Relaxed structures: P-4m2 Ga2AsP(100) [zincblende (110)] on I-42d CuGaS2(101)

3 cells of Ga2AsP(100) on 2 of CuGaS2(101), with [001] along [010]; the film is strained by −0.1% and −4.6% in the plane and +1.9% along its normal. The learned potential PET-MAD placed the film on the substrate, for up to three pairs of terminations. DFT then relaxed up to 6 Å on each side of the interface, with the rest of the substrate held and the rest of the film rigid, and the same atoms of each slab alone.

The interface (18 As, 20 Cu, 56 Ga, 18 P and 40 S atoms), relaxed in r2SCAN+rVV10:
152
Lattice="5.3055 0 0 0 11.7306 0 0 0 60.48" pbc="T T F"
S 3.98 5.031 6.832
S 1.327 10.896 6.832
S 1.266 2.735 7.819
S 3.919 8.601 7.819
Ga 2.272 0.771 7.957
Ga 4.925 6.636 7.957
Ga 2.645 4.394 8.511
Ga 5.298 10.259 8.511
S 4.054 0.371 9.24
S 1.401 6.236 9.24
Cu 0.099 2.175 9.7
Cu 2.752 8.04 9.7
S 3.967 3.873 10.342
S 1.314 9.738 10.342
Cu 5.272 5.646 10.922
Cu 2.62 11.511 10.922
S 1.327 1.569 11.534
S 3.98 7.435 11.534
Ga 2.653 3.332 12.124
Ga 0 9.197 12.124
S 1.324 5.098 12.715
S 3.977 10.964 12.715
Ga 0 0.999 13.307
Ga 2.653 6.865 13.307
S 3.979 2.767 13.9
S 1.326 8.632 13.9
Cu 0 4.532 14.49
Cu 2.653 10.397 14.49
S 1.329 0.433 15.081
S 3.982 6.298 15.081
Cu 2.653 2.199 15.673
Cu 0 8.065 15.673
S 1.326 3.964 16.262
S 3.979 9.83 16.262
Ga 2.653 5.732 16.856
Ga 0 11.597 16.856
S 3.977 1.633 17.447
S 1.324 7.498 17.447
Ga 0 3.399 18.038
Ga 2.653 9.264 18.038
S 3.979 5.166 18.632
S 1.326 11.032 18.632
Cu 2.653 1.066 19.221
Cu 0 6.931 19.221
S 1.329 2.832 19.813
S 3.982 8.698 19.813
Cu 2.653 4.599 20.404
Cu 0 10.464 20.404
S 3.979 0.499 20.994
S 1.326 6.364 20.994
Ga 0 2.266 21.587
Ga 2.653 8.131 21.587
S 3.977 4.032 22.179
S 1.324 9.898 22.179
Ga 0 5.798 22.77
Ga 2.653 11.664 22.77
S 1.326 1.701 23.364
S 3.979 7.566 23.364
Cu 2.653 3.466 23.953
Cu 0 9.331 23.953
S 1.325 5.228 24.545
S 4.023 11.123 24.502
Cu 2.657 6.981 25.145
Cu 0.006 1.185 25.167
S 1.265 8.733 25.729
S 4.004 2.937 25.776
Ga 2.571 10.552 26.153
Ga 0.019 4.721 26.361
S 1.495 0.686 26.852
S 3.892 6.373 26.955
Ga 5.096 8.2 27.429
Ga 2.889 2.392 27.714
S 3.76 9.975 27.965
S 1.465 4.264 28.141
Cu 5.189 11.633 28.101
S 4.504 1.656 29.273
S 0.558 7.963 29.535
Cu 2.092 9.551 29.477
Cu 1.677 5.962 29.562
Cu 0.95 2.937 29.909
P 2.916 6.413 31.348
Ga 4.222 8.4 31.338
P 2.87 10.395 31.333
Ga 3.831 0.775 31.392
P 2.464 2.658 31.529
Ga 3.904 4.427 31.83
As 0.122 0.612 33.3
Ga 1.629 10.408 33.331
Ga 1.659 6.5 33.365
As 0.243 8.438 33.361
As 0.228 4.547 33.536
Ga 1.497 2.543 33.62
Ga 4.16 0.579 35.383
P 2.834 6.517 35.419
Ga 4.163 8.456 35.378
P 2.819 10.395 35.394
P 2.882 2.555 35.475
Ga 4.096 4.566 35.465
As 0.192 0.628 37.412
Ga 1.578 2.586 37.411
As 0.192 4.538 37.412
Ga 1.578 6.496 37.411
As 0.192 8.448 37.412
Ga 1.578 10.406 37.411
Ga 4.141 0.606 39.405
P 2.846 2.565 39.404
Ga 4.141 4.516 39.405
P 2.846 6.475 39.404
Ga 4.141 8.426 39.405
P 2.846 10.385 39.404
As 0.192 0.628 41.398
Ga 1.578 2.586 41.398
As 0.192 4.538 41.398
Ga 1.578 6.496 41.398
As 0.192 8.448 41.398
Ga 1.578 10.406 41.398
Ga 4.141 0.606 43.392
P 2.846 2.565 43.391
Ga 4.141 4.516 43.392
P 2.846 6.475 43.391
Ga 4.141 8.426 43.392
P 2.846 10.385 43.391
As 0.192 0.628 45.385
Ga 1.578 2.586 45.385
As 0.192 4.538 45.385
Ga 1.578 6.496 45.385
As 0.192 8.448 45.385
Ga 1.578 10.406 45.385
Ga 4.141 0.606 47.379
P 2.846 2.565 47.378
Ga 4.141 4.516 47.379
P 2.846 6.475 47.378
Ga 4.141 8.426 47.379
P 2.846 10.385 47.378
Ga 1.553 2.563 49.336
Ga 1.553 6.474 49.336
Ga 1.553 10.384 49.336
As 0.157 0.609 49.403
As 0.157 4.519 49.403
As 0.157 8.429 49.403
P 2.837 2.561 51.313
P 2.837 6.471 51.313
P 2.837 10.381 51.313
Ga 4.142 0.605 51.481
Ga 4.142 4.516 51.481
Ga 4.142 8.426 51.481
Ga 1.153 2.563 52.917
Ga 1.153 6.473 52.917
Ga 1.153 10.383 52.917
As 5.295 0.609 53.661
As 5.295 4.519 53.661
As 5.295 8.429 53.661

The strained slab of P-4m2 Ga2AsP(100) [zincblende (110)] alone (18 As, 36 Ga and 18 P atoms), relaxed in r2SCAN+rVV10:
72
Lattice="5.3055 0 0 0 11.7306 0 0 0 35.84" pbc="T T F"
P 2.629 2.582 6.701
P 2.629 6.492 6.701
P 2.629 10.402 6.701
Ga 3.754 0.626 7.249
Ga 3.755 4.537 7.249
Ga 3.755 8.447 7.249
Ga 1.59 2.582 8.835
Ga 1.59 6.492 8.834
Ga 1.589 10.402 8.835
As 0.184 0.627 8.896
As 0.184 4.537 8.896
As 0.184 8.447 8.896
Ga 4.119 0.625 10.899
P 2.817 2.581 10.875
Ga 4.119 4.536 10.899
P 2.817 6.491 10.875
Ga 4.119 8.446 10.899
P 2.817 10.401 10.875
As 0.181 0.63 12.88
Ga 1.567 2.588 12.88
As 0.181 4.541 12.88
Ga 1.567 6.498 12.88
As 0.181 8.451 12.88
Ga 1.567 10.409 12.88
Ga 4.131 0.608 14.874
P 2.835 2.567 14.873
Ga 4.131 4.518 14.874
P 2.835 6.477 14.873
Ga 4.131 8.428 14.874
P 2.835 10.388 14.873
As 0.181 0.63 16.867
Ga 1.567 2.588 16.867
As 0.181 4.541 16.867
Ga 1.567 6.498 16.867
As 0.181 8.451 16.867
Ga 1.567 10.409 16.867
Ga 4.131 0.608 18.861
P 2.835 2.567 18.859
Ga 4.131 4.518 18.861
P 2.835 6.477 18.859
Ga 4.131 8.428 18.861
P 2.835 10.388 18.859
As 0.181 0.63 20.854
Ga 1.567 2.588 20.854
As 0.181 4.541 20.854
Ga 1.567 6.498 20.854
As 0.181 8.451 20.854
Ga 1.567 10.409 20.854
Ga 4.131 0.608 22.848
P 2.835 2.567 22.846
Ga 4.131 4.518 22.848
P 2.835 6.477 22.846
Ga 4.131 8.428 22.848
P 2.835 10.388 22.846
Ga 1.543 2.566 24.805
Ga 1.543 6.476 24.805
Ga 1.543 10.386 24.805
As 0.146 0.611 24.872
As 0.146 4.521 24.872
As 0.146 8.432 24.872
P 2.826 2.563 26.782
P 2.826 6.473 26.782
P 2.826 10.383 26.782
Ga 4.132 0.608 26.95
Ga 4.132 4.518 26.95
Ga 4.132 8.428 26.95
Ga 1.142 2.566 28.386
Ga 1.142 6.476 28.386
Ga 1.142 10.386 28.386
As 5.285 0.611 29.13
As 5.285 4.521 29.13
As 5.285 8.431 29.13

The interface (18 As, 20 Cu, 56 Ga, 18 P and 40 S atoms), relaxed in r2SCAN+rVV10:
152
Lattice="5.3055 0 0 0 11.7306 0 0 0 60.48" pbc="T T F"
S 3.659 1.563 6.931
S 1.006 7.428 6.931
Cu 5.232 0.267 7.486
Cu 2.58 6.132 7.486
Cu 5.001 2.854 8.138
Cu 2.348 8.719 8.138
S 4.074 4.95 8.438
S 1.421 10.816 8.438
Ga 2.738 0.956 8.889
Ga 0.085 6.821 8.889
S 1.361 2.685 9.594
S 4.013 8.55 9.594
Ga 2.645 4.486 10.183
Ga 5.298 10.351 10.183
S 3.971 0.38 10.768
S 1.318 6.245 10.768
Cu 0.001 2.138 11.345
Cu 2.654 8.004 11.345
S 3.982 3.899 11.945
S 1.329 9.764 11.945
Cu 0 5.665 12.536
Cu 2.653 11.53 12.536
S 1.326 1.565 13.125
S 3.979 7.43 13.125
Ga 2.653 3.332 13.719
Ga 0 9.197 13.719
S 1.324 5.098 14.311
S 3.977 10.964 14.311
Ga 0 0.999 14.902
Ga 2.653 6.865 14.902
S 3.979 2.767 15.496
S 1.326 8.632 15.496
Cu 0 4.532 16.085
Cu 2.653 10.397 16.085
S 1.329 0.433 16.677
S 3.982 6.298 16.677
Cu 2.653 2.199 17.268
Cu 0 8.065 17.268
S 1.326 3.964 17.857
S 3.979 9.83 17.857
Ga 2.653 5.732 18.451
Ga 0 11.597 18.451
S 3.977 1.633 19.042
S 1.324 7.498 19.042
Ga 0 3.399 19.634
Ga 2.653 9.264 19.634
S 3.979 5.166 20.228
S 1.326 11.032 20.228
Cu 2.653 1.066 20.817
Cu 0 6.931 20.817
S 1.329 2.832 21.408
S 3.982 8.698 21.408
Cu 2.653 4.599 22
Cu 0 10.464 22
S 3.979 0.499 22.589
S 1.326 6.364 22.589
Ga 0 2.266 23.183
Ga 2.653 8.131 23.183
S 3.977 4.032 23.774
S 1.324 9.898 23.774
Ga 0.013 5.788 24.38
Ga 2.651 11.67 24.356
S 1.35 1.732 24.92
S 3.949 7.515 24.999
Cu 5.268 9.293 25.5
Cu 2.679 3.475 25.573
S 3.999 11.082 26.101
S 1.341 5.235 26.183
Cu 5.231 1.201 26.605
Cu 2.725 6.937 26.889
S 1.332 8.745 27.232
S 3.957 2.908 27.377
Ga 2.552 10.627 27.816
Ga 0.018 4.616 27.933
S 1.341 0.68 28.288
S 4.044 6.351 28.736
Ga 0.012 8.268 28.985
Ga 2.861 2.072 29.297
S 1.587 4.137 29.617
S 3.61 9.667 29.589
As 0.74 0.141 31.329
Ga 4.252 1.759 31.326
As 0.249 3.904 31.434
As 0.616 8.003 31.356
Ga 4.517 6.088 31.512
Ga 4.607 10.041 31.717
P 3.142 2.079 33.425
Ga 1.808 3.996 33.377
P 3.106 5.968 33.391
Ga 1.92 7.981 33.428
Ga 1.729 0.192 33.472
P 3.107 9.977 33.502
Ga 4.366 2.1 35.431
As 0.48 4.04 35.408
Ga 4.386 5.986 35.421
As 0.477 7.946 35.39
As 0.442 0.146 35.486
Ga 4.388 9.909 35.456
Ga 1.82 0.144 37.428
P 3.115 2.095 37.427
Ga 1.82 4.054 37.428
P 3.115 6.005 37.427
Ga 1.82 7.964 37.428
P 3.115 9.915 37.427
As 0.464 0.121 39.421
Ga 4.383 2.074 39.421
As 0.464 4.032 39.421
Ga 4.383 5.984 39.421
As 0.464 7.942 39.421
Ga 4.383 9.894 39.421
Ga 1.82 0.144 41.415
P 3.115 2.095 41.414
Ga 1.82 4.054 41.415
P 3.115 6.005 41.414
Ga 1.82 7.964 41.415
P 3.115 9.915 41.414
As 0.464 0.121 43.408
Ga 4.383 2.074 43.408
As 0.464 4.032 43.408
Ga 4.383 5.984 43.408
As 0.464 7.942 43.408
Ga 4.383 9.894 43.408
Ga 1.82 0.144 45.402
P 3.115 2.095 45.4
Ga 1.82 4.054 45.402
P 3.115 6.005 45.4
Ga 1.82 7.964 45.402
P 3.115 9.915 45.4
As 0.464 0.121 47.395
Ga 4.383 2.074 47.395
As 0.464 4.032 47.395
Ga 4.383 5.984 47.395
As 0.464 7.942 47.395
Ga 4.383 9.894 47.395
Ga 1.831 0.131 49.373
P 3.133 2.085 49.394
Ga 1.831 4.041 49.373
P 3.133 5.995 49.394
Ga 1.831 7.951 49.373
P 3.133 9.905 49.394
As 0.462 0.133 51.371
Ga 4.372 2.089 51.435
As 0.462 4.043 51.371
Ga 4.372 5.999 51.435
As 0.462 7.953 51.371
Ga 4.372 9.909 51.435
Ga 2.19 0.131 53.02
Ga 2.19 4.041 53.02
Ga 2.19 7.951 53.02
P 3.315 2.086 53.56
P 3.315 5.997 53.56
P 3.315 9.907 53.56

The strained slab of P-4m2 Ga2AsP(100) [zincblende (110)] alone (18 As, 36 Ga and 18 P atoms), relaxed in r2SCAN+rVV10:
72
Lattice="5.3055 0 0 0 11.7306 0 0 0 35.84" pbc="T T F"
As 0.668 0.134 6.7
As 0.668 4.043 6.7
As 0.668 7.954 6.7
Ga 4.81 2.088 7.454
Ga 4.811 5.999 7.453
Ga 4.811 9.909 7.454
Ga 1.817 0.134 8.885
Ga 1.817 4.044 8.884
Ga 1.817 7.954 8.885
P 3.129 2.089 9.051
P 3.129 6 9.051
P 3.129 9.91 9.051
As 0.504 0.132 10.962
Ga 4.408 2.087 11.037
As 0.505 4.043 10.961
Ga 4.408 5.997 11.037
As 0.504 7.953 10.962
Ga 4.408 9.907 11.037
Ga 1.828 0.138 12.996
P 3.123 2.089 12.994
Ga 1.828 4.048 12.996
P 3.123 5.999 12.994
Ga 1.828 7.958 12.996
P 3.123 9.91 12.994
As 0.471 0.116 14.989
Ga 4.391 2.068 14.989
As 0.471 4.026 14.989
Ga 4.391 5.978 14.989
As 0.471 7.936 14.989
Ga 4.391 9.889 14.989
Ga 1.828 0.138 16.983
P 3.123 2.089 16.981
Ga 1.828 4.048 16.983
P 3.123 5.999 16.981
Ga 1.828 7.958 16.983
P 3.123 9.91 16.981
As 0.471 0.116 18.976
Ga 4.391 2.068 18.975
As 0.471 4.026 18.976
Ga 4.391 5.978 18.975
As 0.471 7.936 18.976
Ga 4.391 9.889 18.975
Ga 1.828 0.138 20.969
P 3.123 2.089 20.968
Ga 1.828 4.048 20.969
P 3.123 5.999 20.968
Ga 1.828 7.958 20.969
P 3.123 9.91 20.968
As 0.471 0.116 22.962
Ga 4.391 2.068 22.962
As 0.471 4.026 22.962
Ga 4.391 5.978 22.962
As 0.471 7.936 22.962
Ga 4.391 9.889 22.962
Ga 1.839 0.125 24.941
Ga 1.839 4.035 24.941
Ga 1.839 7.945 24.941
P 3.141 2.079 24.961
P 3.141 5.99 24.961
P 3.141 9.9 24.961
As 0.47 0.127 26.938
As 0.47 4.037 26.938
As 0.47 7.948 26.938
Ga 4.38 2.083 27.003
Ga 4.38 5.993 27.003
Ga 4.38 9.904 27.003
Ga 2.198 0.125 28.587
Ga 2.198 4.035 28.587
Ga 2.198 7.945 28.587
P 3.323 2.081 29.128
P 3.323 5.991 29.128
P 3.323 9.901 29.128
